Relaxed structures from a DFT study of the gas-phase ligand exchange MoOCl3 + SiH(CH3)3 → MoH(O)Cl2 + SiCl(CH3)3

They can include metastable forms and fragments. Learned potentials proposed many of the starting structures.

The reactants' complex (3 C, 3 Cl, 10 H, 1 Mo, 1 O and 1 Si atoms, doublet), relaxed in ωB97X-D3(BJ):
19
pbc="F F F"
Mo -0.124 2.195 -1.383
Cl -1.286 4.107 -1.799
Cl 0.39 2.87 0.749
Cl -1.813 0.883 -2.217
O 1.155 2.285 -2.393
C -1.4 -0.192 1.181
H -1.597 -1.019 1.885
H -2.26 -0.112 0.502
H -1.313 0.736 1.763
Si 0.166 -0.589 0.272
H 0.511 0.522 -0.733
C 1.666 -0.603 1.364
H 1.776 0.359 1.887
H 1.568 -1.399 2.121
H 2.581 -0.793 0.784
C 0.02 -2.076 -0.828
H -0.188 -2.971 -0.219
H 0.951 -2.253 -1.387
H -0.802 -1.949 -1.548
